Relaxed structures from a DFT study of Ta on Al's site in a stack of amorphous Al2O3 between TaN(001) electrodes with 4.8 more O per nm²

They can include metastable forms and reference structures, such as a clean host or a free molecule. Learned potentials proposed many of the starting structures, and made any amorphous part.

A periodic cell (Al73N65O123Ta66), relaxed in r2SCAN:
327
Lattice="11.2093 0 0 0 11.2093 0 0.498 0.6534 28.3626" pbc="T T T"
N 0.662 0.163 0.087
Ta 2.869 0.565 0.103
N 9.161 1.955 0.124
N 2.34 2.765 0.104
N 6.648 3.671 0.103
N 10.823 4.527 0.084
N 3.929 5.36 0.058
N 5.628 7.943 0.083
Ta 7.855 8.32 0.083
Ta 0.97 9.148 0.129
N 3.126 9.629 0.122
Ta 5.274 10.198 0.112
N 7.431 10.565 0.197
Ta 9.689 11.032 0.203
N 4.564 3.154 2.022
N 5.984 5.803 2.034
Ta 4.907 0.958 2.132
N 0.295 2.366 2.089
N 1.708 5.015 2.073
Ta 1.307 7.229 2.071
Ta 10.06 8.759 2.138
Ta 0.362 0.266 2.207
N 2.668 0.612 2.229
N 7.082 1.601 2.22
Ta 8.193 6.29 2.183
N 3.569 7.436 2.176
Ta 5.834 7.894 2.214
Ta 9.297 1.938 2.33
Ta 2.403 2.876 2.296
Ta 6.585 3.806 2.31
N 8.724 4.106 2.266
Ta 10.889 4.387 2.284
Ta 3.851 5.256 2.268
N 10.406 6.594 2.316
N 7.941 8.522 2.313
Ta 2.964 9.497 2.293
N 5.112 9.933 2.291
N 0.856 9.39 2.411
Ta 7.233 10.6 2.358
N 9.448 10.906 2.368
Ta 4.278 3.233 4.244
Ta 2.668 0.775 4.326
Ta 11.21 2.333 4.317
Ta 1.906 4.877 4.291
Ta 6.202 5.767 4.289
N 1.356 6.97 4.292
N 8.346 6.388 4.428
Ta 3.396 7.609 4.419
Ta 7.699 8.413 4.434
N 10.008 8.844 4.425
N 3.203 9.832 4.409
Ta 5.396 10.143 4.417
N 0.628 0.128 4.482
N 4.796 1.071 4.454
Ta 6.933 1.34 4.452
N 8.988 2.069 4.471
N 6.452 3.516 4.456
N 10.817 4.525 4.465
N 4.028 5.446 4.478
N 5.576 7.922 4.49
N 7.644 10.504 4.483
Ta 9.694 11.143 4.49
N 2.13 2.791 4.625
Ta 8.548 4.231 4.57
Ta 1.05 9.152 4.588
Ta 10.484 6.691 4.656
N 4.425 3.155 6.447
N 11.319 2.497 6.525
N 1.899 4.984 6.495
Ta 2.954 9.586 6.544
N 2.625 0.609 6.603
N 7.069 1.538 6.573
Ta 9.304 1.789 6.613
Ta 6.573 3.769 6.62
N 6.032 5.889 6.595
Ta 8.15 6.088 6.632
Ta 1.227 7.114 6.596
Ta 10.081 8.739 6.616
N 5.029 10.187 6.625
Ta 7.199 10.501 6.578
N 9.419 10.813 6.629
Ta 0.38 0.283 6.72
N 8.808 3.962 6.699
Ta 10.977 4.615 6.721
Ta 3.996 5.21 6.69
N 3.461 7.441 6.653
N 7.868 8.355 6.712
Ta 4.864 1.111 6.788
Ta 5.642 8.072 6.784
N 0.878 9.337 6.816
Ta 2.228 2.791 6.866
N 10.237 6.639 6.874
Ta 6.819 1.45 8.736
N 9.12 1.886 8.745
Ta 4.424 3.2 8.734
Ta 1.607 5.006 8.733
N 2.993 9.671 8.741
N 7.375 10.553 8.716
Ta 2.508 0.74 8.833
Ta 0.167 2.323 8.817
N 6.518 3.631 8.846
N 4.059 5.393 8.79
N 1.352 7.125 8.79
N 9.969 8.827 8.803
Ta 5.203 9.923 8.844
Ta 9.707 11.056 8.752
Ta 8.623 4.043 8.873
N 10.74 4.458 8.854
N 8.159 6.218 8.864
Ta 3.628 7.562 8.902
N 0.536 11.339 8.941
N 4.696 0.938 8.982
Ta 7.695 8.462 9.018
Ta 10.42 6.66 9.066
N 5.723 7.77 9.074
Ta 0.907 9.151 9.126
N 2.276 2.954 9.15
Ta 6.134 5.656 9.393
O 3.361 7.434 10.747
O 6.651 1.288 10.76
O 8.726 3.84 10.78
O 8.006 8.812 10.833
O 2.754 0.916 10.937
O 0.405 2.348 10.915
O 4.305 2.935 10.867
O 1.59 4.954 10.862
O 0.837 9.223 10.926
O 4.93 10.228 10.901
O 9.735 11.202 10.884
Al 4.773 0.943 10.979
O 10.464 6.44 10.952
O 6.157 5.329 11.179
Ta 2.439 3.195 11.275
Al 10.767 1.104 11.846
Al 8.921 9.906 11.817
Al 0.547 5.901 11.984
Al 7.788 1.573 12.068
Al 9.578 3.899 12.285
Al 3.204 6.698 12.314
Al 4.244 9.425 12.32
O 9.459 2.13 12.587
Al 6.693 4.582 12.71
O 3.278 4.962 12.723
O 1.475 7.224 12.72
Al 0.901 9.121 12.711
O 2.618 9.904 12.75
Al 2.537 0.561 12.8
O 4.48 0.912 12.761
O 10.168 9.193 12.83
O 7.955 11.121 12.781
O 6.684 2.77 12.874
O 4.463 7.741 12.949
O 2.205 2.416 12.953
O 11.16 4.49 13.009
O 0.612 11.433 12.993
O 8.411 4.882 13.159
O 7.113 7.212 13.167
Al 5.469 1.883 13.847
Al 5.924 8.202 13.907
O 5.144 9.843 13.924
Al 8.379 6.439 14.005
O 5.668 4.905 14.116
Al 3.88 4.517 14.346
Al 0.586 3.619 14.503
O 9.976 7.083 14.485
Al 9.928 8.971 14.594
Al 7.966 11 14.55
O 7.978 9.174 14.669
O 0.593 9.257 14.67
O 2.688 0.371 14.761
O 4.253 2.745 14.78
O 6.641 0.979 14.868
Al 0.414 11.431 14.878
O 0.742 1.982 15.029
O 9.748 11.085 14.994
O 2.208 4.061 15.161
Al 3.924 10.328 15.161
Al 2.613 2.136 15.434
Al 5.962 5.912 15.561
O 3.925 5.988 15.555
O 7.752 6.08 15.581
O 5.719 7.742 15.61
O 10.54 4.234 15.654
Al 10.702 6.003 15.71
O 1.203 6.475 15.798
O 3.14 8.819 15.78
Al 1.472 8.272 15.872
Al 7.818 8.932 16.435
Al 6.323 0.701 16.605
Al 2.56 5.261 16.616
Al 4.233 7.689 16.64
O 9.666 9.058 16.554
O 4.813 10.972 16.587
O 7.709 10.736 16.669
O 0.386 11.142 16.694
Al 9.752 11.048 16.94
Al 9.66 3.448 17.06
O 2.543 1.851 17.21
O 8.046 4.038 17.153
O 9.854 6.36 17.188
O 9.652 1.704 17.311
O 6.032 5.487 17.281
O 3.971 4.204 17.38
Al 8.005 5.91 17.458
O 0.881 8.354 17.541
O 6.178 2.048 17.572
O 7.535 7.716 17.623
Al 6.421 3.704 17.842
O 1.529 4.276 17.761
Al 10.378 7.925 17.765
Al 1.563 0.498 17.9
O 3.169 6.776 17.877
O 4.938 8.758 17.982
Al 4.303 10.415 18.266
Al 2.967 3.213 18.421
O 2.609 10.433 18.363
O 10.18 3.953 18.712
Al 4.604 5.382 18.698
O 9.631 10.893 18.802
Al 1.868 7.64 18.876
Al 6.33 8.075 18.864
Al 10.018 1.427 19.047
Al 0.517 4.71 19.074
O 0.581 1.312 19.239
O 8.04 5.55 19.279
O 0.588 6.431 19.32
O 9.872 8.213 19.35
O 5.79 4.163 19.424
O 5.564 6.711 19.579
O 7.261 9.311 19.638
O 3.264 4.661 19.72
O 5.107 11.147 19.658
O 3.094 1.993 19.865
Al 9.015 9.666 20.037
Al 9.004 4.301 20.167
O 9.225 2.316 20.377
O 1.582 8.395 20.446
O 0.932 3.791 20.542
Al 6.575 5.496 20.522
Al 1.461 2.093 20.572
Al 11.039 7.619 20.614
Al 6.455 10.507 20.743
Al 4.379 1.161 20.997
O 8.181 10.971 21.079
O 10.066 5.362 21.267
O 7.598 4.255 21.364
Al 3.662 4.366 21.388
O 10.006 9.018 21.503
Al 8.718 1.277 21.719
O 4.967 5.514 21.713
O 5.929 0.668 21.827
O 7.684 6.851 21.823
O 5.883 9.15 21.849
Al 0.61 4.914 21.991
O 3.539 11.06 21.984
O 4.232 2.792 22.063
O 0.601 6.825 22.088
O 1.392 1.435 22.177
Al 1.762 8.186 22.325
O 10.162 0.603 22.539
O 2.363 4.93 22.543
Al 9.083 6.124 22.595
O 3.537 8.151 22.594
O 1.087 9.85 22.662
Al 6.88 8.021 22.834
Al 4.468 9.732 22.803
Al 10.534 10.074 22.755
O 7.715 2.07 22.942
Al 4.378 6.609 22.948
O 11.142 3.561 22.969
Al 7.445 3.8 23.029
Al 2.117 11.223 23.019
Al 11.191 1.853 23.316
Al 6.508 0.787 23.51
O 8.774 4.745 23.689
Al 4.542 3.042 23.827
O 5.833 7.027 23.831
O 9.814 7.17 23.876
O 5.986 4.126 23.954
O 7.806 8.834 24.06
O 5.618 10.343 24.072
O 1.589 7.84 24.335
O 5.137 1.52 24.413
O 3.883 5.717 24.391
O 3.188 10.314 24.363
O 1.075 0.811 24.54
Al 10.229 4.091 24.549
Al 2.307 4.921 24.522
O 10.346 9.794 24.501
O 9.978 2.311 24.626
O 2.888 3.181 24.557
O 0.486 5.251 24.577
O 7.789 11.437 24.674
Al 11.346 6.944 24.771
Al 5.551 5.548 25.078
Al 9.242 8.431 25.094
Al 7.01 9.938 25.285
Al 4.518 11.303 25.328
Al 2.498 8.942 25.358
Al 8.867 1.322 25.522
Al 2.084 1.998 25.57
Al 11.31 10.784 25.593
O 9.559 4.557 26.208
O 10.57 7.596 26.238
O 5.008 4.194 26.322
O 2.269 5.402 26.325
O 6.519 6.349 26.336
O 3.807 8.33 26.336
O 3.305 1.022 26.36
O 0.866 2.845 26.438
O 8.212 9.139 26.428
O 1.371 9.876 26.371
O 7.743 2.203 26.497
O 5.753 10.659 26.463
O 10.095 11.656 26.481
Ta 9.336 4.639 27.982
Ta 4.91 3.89 28.107
Ta 2.292 5.596 28.111
N 5.393 1.79 28.224
Ta 6.704 6.504 28.166
N 1.771 7.635 28.245
Ta 3.919 8.147 28.214
Ta 7.429 2.131 28.325
Ta 0.559 2.982 28.293
N 8.768 6.747 28.305
Ta 10.765 7.483 28.322
N 10.467 9.592 28.33

A periodic cell (Al73N65O123Ta66), relaxed in r2SCAN:
327
Lattice="11.2093 0 0 0 11.2093 0 0.498 0.6534 28.3626" pbc="T T T"
Ta 7.853 8.28 0.044
N 9.976 8.872 0.02
N 0.671 0.162 0.093
Ta 2.864 0.599 0.102
N 9.162 1.966 0.117
N 2.354 2.77 0.106
N 6.622 3.669 0.126
N 10.838 4.52 0.066
N 3.971 5.349 0.094
N 5.647 7.945 0.113
N 3.154 9.631 0.134
Ta 5.284 10.195 0.119
Ta 1 9.139 0.161
N 7.448 10.546 0.204
Ta 9.696 11.034 0.208
N 4.559 3.143 2.03
Ta 8.33 6.318 1.973
Ta 4.91 0.964 2.138
N 0.304 2.402 2.069
N 1.726 4.982 2.112
Ta 1.328 7.223 2.112
Ta 0.376 0.277 2.218
N 2.672 0.591 2.211
N 8.695 4.102 2.219
N 6.106 5.854 2.197
N 3.595 7.424 2.179
Ta 10.097 8.797 2.164
N 7.082 1.552 2.251
Ta 9.302 1.94 2.301
Ta 2.424 2.846 2.292
Ta 6.561 3.805 2.348
Ta 10.818 4.403 2.27
Ta 3.902 5.264 2.315
N 10.472 6.627 2.314
Ta 5.823 7.95 2.275
N 7.962 8.477 2.287
Ta 2.976 9.479 2.295
N 5.101 9.979 2.31
N 0.882 9.398 2.44
Ta 7.254 10.55 2.354
N 9.452 10.914 2.379
N 8.368 6.338 4.224
Ta 2.663 0.801 4.304
Ta 11.211 2.333 4.295
Ta 4.296 3.275 4.273
Ta 1.952 4.917 4.319
N 1.346 6.98 4.341
N 4.794 1.102 4.447
Ta 3.412 7.621 4.419
Ta 7.74 8.323 4.44
N 10.032 8.858 4.438
N 3.204 9.855 4.417
Ta 5.397 10.174 4.438
N 0.62 0.137 4.495
Ta 6.954 1.324 4.49
N 8.996 2.077 4.464
N 6.477 3.505 4.495
Ta 8.579 4.255 4.513
N 10.846 4.532 4.453
N 4.049 5.481 4.541
Ta 6.225 5.777 4.489
N 7.641 10.442 4.468
Ta 9.678 11.141 4.493
N 2.123 2.83 4.603
N 5.593 7.959 4.572
Ta 1.069 9.155 4.619
Ta 10.456 6.689 4.655
N 11.287 2.507 6.506
N 4.301 3.092 6.475
N 1.906 4.981 6.532
Ta 8.185 6.223 6.526
N 2.647 0.631 6.608
N 7.098 1.602 6.606
Ta 9.281 1.831 6.628
Ta 1.241 7.115 6.622
Ta 10.063 8.705 6.616
Ta 2.936 9.611 6.553
N 5.058 10.143 6.646
Ta 7.226 10.573 6.567
N 9.45 10.832 6.631
Ta 0.392 0.312 6.717
Ta 6.403 3.739 6.665
N 8.689 4.043 6.687
Ta 10.928 4.626 6.719
Ta 4.085 5.242 6.723
N 3.461 7.46 6.672
N 7.834 8.411 6.734
Ta 4.924 1.061 6.767
N 6.11 5.898 6.804
N 0.845 9.346 6.826
Ta 2.171 2.791 6.869
N 10.267 6.631 6.913
Ta 5.612 8.052 6.876
Ta 4.466 3.268 8.743
Ta 1.58 5.021 8.747
N 2.995 9.7 8.741
N 7.378 10.567 8.725
Ta 2.498 0.754 8.839
Ta 6.828 1.464 8.758
N 9.126 1.928 8.774
Ta 0.177 2.354 8.834
N 8.2 6.241 8.82
N 1.375 7.14 8.832
N 9.964 8.839 8.804
Ta 9.706 11.092 8.753
N 6.593 3.644 8.857
Ta 8.687 4.067 8.916
N 10.746 4.485 8.882
N 4.005 5.44 8.882
Ta 3.666 7.602 8.912
Ta 5.215 9.956 8.877
N 0.529 11.368 8.937
N 4.705 0.981 8.957
Ta 7.707 8.477 9.049
N 2.301 2.977 9.143
Ta 10.421 6.69 9.107
Ta 0.907 9.16 9.119
N 5.744 7.819 9.174
Ta 6.124 5.691 9.337
O 6.653 1.289 10.772
O 8.759 3.922 10.795
O 2.772 0.928 10.93
O 0.421 2.372 10.915
O 4.323 2.956 10.869
O 1.609 4.995 10.873
O 3.45 7.755 10.881
O 8.019 8.823 10.86
O 0.819 9.246 10.917
O 4.912 10.234 10.891
O 9.749 11.211 10.881
Al 4.775 0.939 10.996
O 10.436 6.445 10.981
O 6.178 5.344 11.133
Ta 2.475 3.219 11.298
Al 10.779 1.119 11.841
Al 8.94 9.925 11.828
Al 0.522 5.895 11.998
Al 7.773 1.572 12.101
Al 4.111 9.175 12.108
Al 9.573 3.907 12.324
Al 3.175 6.665 12.283
O 9.453 2.14 12.564
Al 6.689 4.646 12.698
O 3.285 4.922 12.697
O 1.464 7.21 12.699
Al 0.896 9.129 12.705
O 2.611 9.883 12.729
Al 2.569 0.541 12.796
O 4.486 0.956 12.763
O 10.182 9.19 12.826
O 7.969 11.126 12.787
O 2.213 2.413 12.949
O 6.69 2.809 12.864
O 11.166 4.481 13.018
O 0.616 11.441 12.986
O 4.402 7.622 13.07
O 8.412 4.892 13.181
O 7.058 7.146 13.164
Al 5.477 1.917 13.842
O 5.124 9.806 13.831
Al 5.886 8.195 13.879
Al 8.379 6.459 14.005
O 5.669 4.903 14.126
Al 3.89 4.522 14.351
Al 0.6 3.617 14.515
O 9.989 7.075 14.471
Al 9.933 8.97 14.592
O 7.992 9.135 14.609
Al 7.95 10.971 14.557
O 2.694 0.361 14.738
O 0.598 9.254 14.665
O 6.642 0.986 14.841
O 4.258 2.754 14.791
Al 0.418 11.425 14.87
O 0.755 1.978 15.03
O 9.745 11.069 14.983
Al 3.938 10.295 15.076
O 2.22 4.073 15.156
Al 2.628 2.12 15.428
Al 5.97 5.93 15.558
O 3.95 6.006 15.566
O 7.76 6.12 15.589
O 5.77 7.791 15.632
O 10.544 4.227 15.652
Al 10.708 5.998 15.709
O 1.211 6.471 15.79
O 3.145 8.813 15.768
Al 1.476 8.271 15.869
Al 7.738 8.848 16.364
O 9.632 9.038 16.527
O 4.799 10.95 16.542
Al 6.303 0.682 16.569
Al 2.568 5.27 16.62
Al 4.24 7.697 16.635
O 7.668 10.685 16.599
O 0.379 11.129 16.685
Al 9.737 11.014 16.918
Al 9.654 3.431 17.048
O 8.044 4.034 17.133
O 2.545 1.841 17.205
O 9.861 6.347 17.188
O 9.637 1.685 17.294
O 6.039 5.484 17.274
O 3.978 4.198 17.375
O 6.179 2.03 17.545
Al 8.012 5.9 17.466
O 0.863 8.345 17.533
O 7.551 7.701 17.647
Al 10.35 7.931 17.747
Al 6.415 3.689 17.818
O 1.536 4.273 17.756
Al 1.56 0.483 17.889
O 3.164 6.778 17.872
O 4.943 8.754 17.984
Al 4.302 10.412 18.238
Al 2.969 3.205 18.415
O 2.607 10.422 18.356
O 10.182 3.934 18.699
Al 4.614 5.37 18.695
O 9.613 10.874 18.78
Al 1.858 7.635 18.866
Al 6.331 8.066 18.868
Al 10.009 1.406 19.027
Al 0.516 4.699 19.066
O 0.573 1.292 19.231
O 8.048 5.529 19.278
O 0.597 6.415 19.329
O 9.874 8.201 19.345
O 5.801 4.147 19.409
O 5.568 6.697 19.578
O 7.259 9.3 19.644
O 5.104 11.142 19.643
O 3.273 4.646 19.715
O 3.09 1.981 19.859
Al 9.012 9.653 20.029
Al 9.009 4.279 20.161
O 9.226 2.301 20.364
O 1.578 8.391 20.439
O 0.933 3.776 20.535
Al 6.583 5.48 20.516
Al 1.455 2.076 20.563
Al 11.041 7.609 20.608
Al 6.453 10.502 20.733
Al 4.377 1.149 20.985
O 8.182 10.966 21.069
O 10.072 5.341 21.262
O 7.604 4.242 21.364
Al 3.661 4.353 21.385
O 10.007 9.013 21.495
Al 8.719 1.27 21.711
O 4.969 5.498 21.711
O 5.927 0.659 21.82
O 7.681 6.834 21.81
O 5.883 9.145 21.844
Al 0.615 4.901 21.983
O 3.541 11.051 21.982
O 4.231 2.78 22.06
O 0.604 6.816 22.088
O 1.391 1.427 22.174
Al 1.767 8.181 22.311
O 10.163 0.599 22.535
O 2.367 4.922 22.543
Al 9.08 6.101 22.581
O 3.541 8.142 22.583
O 1.09 9.843 22.657
Al 10.537 10.069 22.746
Al 6.881 8.01 22.819
Al 4.47 9.723 22.797
O 7.716 2.062 22.935
Al 4.377 6.597 22.939
O 11.148 3.557 22.979
Al 7.446 3.79 23.03
Al 2.118 11.215 23.016
Al 11.193 1.846 23.316
Al 6.51 0.781 23.501
O 8.777 4.731 23.692
Al 4.543 3.034 23.821
O 5.834 7.021 23.821
O 9.815 7.157 23.848
O 5.986 4.121 23.955
O 7.811 8.828 24.038
O 5.62 10.336 24.07
O 1.602 7.833 24.327
O 5.14 1.513 24.411
O 3.882 5.718 24.393
O 3.192 10.305 24.367
O 1.079 0.799 24.541
Al 2.312 4.918 24.541
O 10.351 9.784 24.492
O 9.984 2.297 24.632
O 2.895 3.178 24.563
Al 10.231 4.082 24.561
O 0.497 5.24 24.601
Al 11.352 6.938 24.738
O 7.793 11.433 24.667
Al 5.552 5.553 25.073
Al 9.245 8.413 25.071
Al 7.016 9.932 25.268
Al 4.524 11.296 25.328
Al 2.496 8.937 25.359
Al 8.875 1.304 25.527
Al 2.089 1.987 25.565
Al 11.317 10.761 25.595
O 9.553 4.53 26.217
O 10.579 7.587 26.202
O 5.012 4.183 26.317
O 6.477 6.363 26.349
O 3.809 8.323 26.345
O 3.308 1.014 26.363
O 0.875 2.838 26.438
O 2.299 5.413 26.354
O 8.22 9.134 26.399
O 1.375 9.86 26.385
O 7.747 2.178 26.51
O 5.762 10.652 26.465
O 10.1 11.627 26.49
Ta 9.303 4.684 27.989
Ta 4.933 3.862 28.093
Ta 2.346 5.623 28.14
N 8.727 6.756 28.079
N 5.405 1.781 28.229
Ta 6.695 6.499 28.185
Ta 3.963 8.148 28.206
Ta 7.457 2.11 28.339
Ta 0.551 2.955 28.291
Ta 10.723 7.372 28.286
N 1.804 7.646 28.312

A periodic cell (Al73N65O123Ta66), relaxed in r2SCAN:
327
Lattice="11.2093 0 0 0 11.2093 0 0.498 0.6534 28.3626" pbc="T T T"
N 0.661 0.171 0.083
Ta 2.853 0.588 0.102
N 9.149 1.953 0.118
N 2.341 2.778 0.118
N 6.635 3.675 0.116
N 10.812 4.535 0.076
N 3.921 5.368 0.072
N 5.625 7.96 0.101
Ta 7.84 8.304 0.079
Ta 0.974 9.15 0.126
N 3.122 9.651 0.128
Ta 5.271 10.219 0.113
N 7.426 10.57 0.203
Ta 9.679 11.023 0.21
Ta 4.893 0.975 2.135
N 0.296 2.373 2.079
N 4.561 3.182 2.057
N 1.689 5.03 2.074
N 5.994 5.822 2.058
Ta 8.217 6.321 2.121
Ta 1.281 7.239 2.062
Ta 0.352 0.269 2.194
N 2.657 0.631 2.234
N 7.071 1.602 2.239
N 3.552 7.443 2.17
Ta 5.815 7.914 2.245
Ta 10.072 8.843 2.162
Ta 9.299 1.944 2.311
Ta 2.395 2.899 2.311
Ta 6.593 3.825 2.32
N 8.721 4.115 2.259
Ta 10.869 4.389 2.28
Ta 3.838 5.281 2.268
N 10.398 6.64 2.287
N 7.933 8.533 2.298
Ta 2.973 9.51 2.303
N 5.105 9.956 2.297
N 0.882 9.405 2.416
Ta 7.226 10.607 2.358
N 9.428 10.943 2.407
Ta 2.688 0.815 4.338
Ta 11.208 2.351 4.307
Ta 4.268 3.231 4.284
Ta 1.911 4.911 4.289
Ta 6.18 5.783 4.308
N 1.329 6.997 4.294
N 0.643 0.159 4.449
N 8.321 6.398 4.402
Ta 3.393 7.622 4.398
Ta 7.685 8.421 4.418
N 9.997 8.874 4.42
N 3.193 9.858 4.419
Ta 5.392 10.157 4.437
N 4.809 1.083 4.457
Ta 6.942 1.357 4.483
N 8.998 2.078 4.468
N 6.448 3.534 4.454
N 10.814 4.547 4.453
N 4.022 5.451 4.505
N 5.562 7.94 4.521
N 7.642 10.516 4.468
Ta 9.697 11.15 4.549
N 2.112 2.825 4.639
Ta 8.551 4.251 4.577
Ta 1.045 9.181 4.603
Ta 10.455 6.715 4.661
N 4.469 3.22 6.479
N 1.85 5.046 6.486
N 2.618 0.642 6.602
N 7.064 1.577 6.601
Ta 9.29 1.797 6.646
N 11.303 2.496 6.565
Ta 6.619 3.833 6.587
N 6.021 5.908 6.625
Ta 8.166 6.127 6.642
Ta 1.227 7.166 6.596
Ta 10.082 8.737 6.601
Ta 2.955 9.627 6.561
N 5.039 10.198 6.637
Ta 7.197 10.53 6.567
Ta 0.365 0.291 6.672
N 8.829 3.983 6.706
Ta 10.976 4.644 6.699
N 3.448 7.477 6.653
N 7.853 8.383 6.707
N 9.412 10.811 6.652
Ta 4.851 1.138 6.785
Ta 2.227 2.829 6.82
Ta 3.929 5.244 6.761
Ta 5.616 8.069 6.815
N 0.874 9.377 6.835
N 10.272 6.651 6.895
Ta 1.743 4.94 8.75
N 2.989 9.718 8.731
N 7.357 10.574 8.713
Ta 9.701 11.091 8.747
Ta 6.839 1.475 8.75
N 9.146 1.925 8.764
Ta 4.324 3.229 8.76
N 6.479 3.641 8.8
N 10.784 4.54 8.821
N 1.361 7.118 8.789
N 9.96 8.86 8.796
N 0.533 0.239 8.883
Ta 2.537 0.838 8.865
Ta 0.239 2.459 8.912
Ta 8.619 4.067 8.877
N 4.06 5.433 8.899
N 8.182 6.258 8.867
Ta 3.637 7.622 8.897
Ta 5.19 9.947 8.858
N 4.719 0.976 8.986
Ta 7.707 8.477 9.022
Ta 10.422 6.743 9.084
N 5.737 7.79 9.095
Ta 0.905 9.176 9.116
Ta 6.173 5.662 9.4
N 2.283 2.958 9.45
O 6.667 1.29 10.765
O 8.774 3.894 10.766
O 8.009 8.813 10.838
O 0.316 2.401 10.948
O 4.387 2.957 10.924
O 1.675 5.053 10.903
O 3.446 7.749 10.863
O 0.827 9.267 10.912
O 4.929 10.215 10.886
O 9.745 11.193 10.873
O 2.796 0.907 10.961
Al 4.785 0.918 11.015
O 10.452 6.473 10.952
O 6.188 5.322 11.18
Ta 2.587 3.305 11.434
Al 8.932 9.905 11.818
Al 10.755 1.103 11.854
Al 0.52 5.911 11.983
Al 7.77 1.559 12.11
Al 4.119 9.174 12.11
Al 9.599 3.872 12.287
Al 3.168 6.664 12.27
O 9.435 2.116 12.599
Al 6.715 4.618 12.738
O 3.336 4.922 12.729
O 1.466 7.217 12.702
Al 0.895 9.14 12.705
O 2.619 9.871 12.739
Al 2.562 0.533 12.799
O 4.495 0.941 12.785
O 10.176 9.175 12.819
O 7.959 11.103 12.779
O 6.692 2.79 12.882
O 2.185 2.396 13.02
O 11.182 4.481 12.998
O 4.417 7.609 13.047
O 0.607 11.416 12.987
O 8.445 4.865 13.174
O 7.065 7.108 13.17
O 5.13 9.788 13.829
Al 5.484 1.901 13.862
Al 5.901 8.181 13.87
Al 8.401 6.432 14
O 5.695 4.88 14.162
Al 3.918 4.514 14.401
Al 0.614 3.595 14.491
O 10.004 7.06 14.465
Al 9.932 8.956 14.588
O 7.983 9.114 14.595
Al 7.947 10.949 14.55
O 2.689 0.346 14.744
O 0.595 9.248 14.665
O 6.651 0.967 14.849
O 4.267 2.741 14.809
Al 0.41 11.411 14.877
O 9.739 11.047 14.98
O 0.739 1.964 15.055
Al 3.939 10.286 15.07
O 2.226 4.071 15.158
Al 2.622 2.106 15.419
O 10.558 4.215 15.639
Al 5.994 5.931 15.57
O 3.965 6.011 15.575
O 7.781 6.127 15.593
O 5.789 7.792 15.636
Al 10.722 5.984 15.704
O 1.221 6.467 15.791
O 3.148 8.804 15.765
Al 1.477 8.268 15.869
Al 7.72 8.809 16.348
O 9.624 9.013 16.515
O 4.801 10.939 16.54
Al 6.312 0.661 16.576
Al 2.562 5.272 16.625
Al 4.241 7.689 16.634
O 7.666 10.653 16.6
O 0.368 11.108 16.69
Al 9.722 10.993 16.917
Al 9.669 3.415 17.034
O 8.06 4.025 17.123
O 2.542 1.831 17.201
O 9.877 6.328 17.189
O 9.63 1.669 17.288
O 6.052 5.466 17.275
O 3.972 4.196 17.366
O 6.197 2.014 17.545
Al 8.029 5.886 17.471
O 0.86 8.337 17.533
O 7.557 7.683 17.656
Al 10.346 7.921 17.742
Al 6.439 3.673 17.819
O 1.532 4.267 17.755
Al 1.555 0.472 17.884
O 3.161 6.774 17.871
O 4.946 8.742 17.983
Al 4.3 10.401 18.234
Al 2.966 3.197 18.405
O 2.606 10.411 18.352
O 10.183 3.914 18.695
Al 4.62 5.352 18.687
O 9.603 10.863 18.78
Al 1.856 7.63 18.866
Al 6.333 8.052 18.868
Al 10.005 1.397 19.021
Al 0.51 4.691 19.062
O 0.568 1.283 19.226
O 8.052 5.51 19.279
O 0.598 6.406 19.334
O 9.874 8.194 19.341
O 5.805 4.129 19.405
O 5.57 6.68 19.574
O 7.254 9.287 19.65
O 5.101 11.131 19.64
O 3.277 4.635 19.708
O 3.086 1.973 19.854
Al 9.005 9.643 20.027
Al 9.009 4.261 20.164
O 9.221 2.29 20.363
O 1.575 8.385 20.441
O 0.932 3.77 20.532
Al 6.582 5.464 20.513
Al 1.451 2.07 20.555
Al 11.038 7.606 20.604
Al 6.447 10.491 20.734
Al 4.371 1.14 20.979
O 8.175 10.955 21.071
O 10.067 5.329 21.264
O 7.598 4.23 21.364
Al 3.657 4.347 21.379
O 10 9.004 21.495
Al 8.711 1.26 21.71
O 4.966 5.49 21.709
O 5.918 0.649 21.82
O 7.684 6.833 21.815
O 5.877 9.136 21.849
Al 0.609 4.898 21.976
O 3.533 11.042 21.975
O 4.225 2.775 22.055
O 0.591 6.814 22.089
O 1.383 1.419 22.166
Al 1.758 8.175 22.313
O 10.154 0.59 22.536
O 2.361 4.922 22.535
Al 9.082 6.102 22.585
O 3.532 8.136 22.59
O 1.081 9.837 22.659
Al 10.527 10.061 22.747
Al 6.878 8.004 22.825
Al 4.464 9.718 22.797
O 7.708 2.053 22.936
Al 4.375 6.592 22.937
O 11.147 3.55 22.971
Al 7.44 3.784 23.031
Al 2.111 11.211 23.009
Al 11.186 1.841 23.308
Al 6.501 0.773 23.502
O 8.771 4.728 23.686
Al 4.536 3.029 23.814
O 5.832 7.01 23.823
O 9.804 7.154 23.87
O 5.981 4.113 23.959
O 7.798 8.824 24.052
O 5.608 10.33 24.074
O 1.588 7.831 24.334
O 5.131 1.508 24.407
O 3.878 5.711 24.388
O 3.179 10.311 24.362
O 1.068 0.805 24.535
Al 10.228 4.078 24.545
Al 2.304 4.914 24.519
O 10.339 9.781 24.495
O 9.974 2.297 24.623
O 2.887 3.175 24.553
O 0.485 5.24 24.584
O 7.78 11.428 24.674
Al 11.342 6.935 24.754
Al 5.546 5.546 25.076
Al 9.232 8.418 25.084
Al 7.002 9.928 25.281
Al 4.511 11.297 25.326
Al 2.489 8.939 25.353
Al 8.862 1.309 25.521
Al 2.077 1.992 25.563
Al 11.302 10.777 25.585
O 9.551 4.545 26.201
O 10.571 7.586 26.228
O 5.005 4.196 26.333
O 2.274 5.397 26.329
O 6.493 6.358 26.346
O 3.803 8.342 26.338
O 3.3 1.025 26.363
O 0.867 2.845 26.439
O 8.205 9.126 26.42
O 1.361 9.871 26.37
O 7.736 2.196 26.497
O 5.748 10.661 26.466
O 10.087 11.638 26.482
Ta 9.325 4.641 27.973
Ta 4.915 3.882 28.112
Ta 2.291 5.611 28.112
N 5.389 1.798 28.222
Ta 6.699 6.518 28.175
N 8.761 6.739 28.243
N 1.766 7.643 28.236
Ta 3.909 8.164 28.213
Ta 7.431 2.135 28.324
Ta 0.546 2.985 28.292
Ta 10.748 7.459 28.3
N 10.457 9.554 28.35
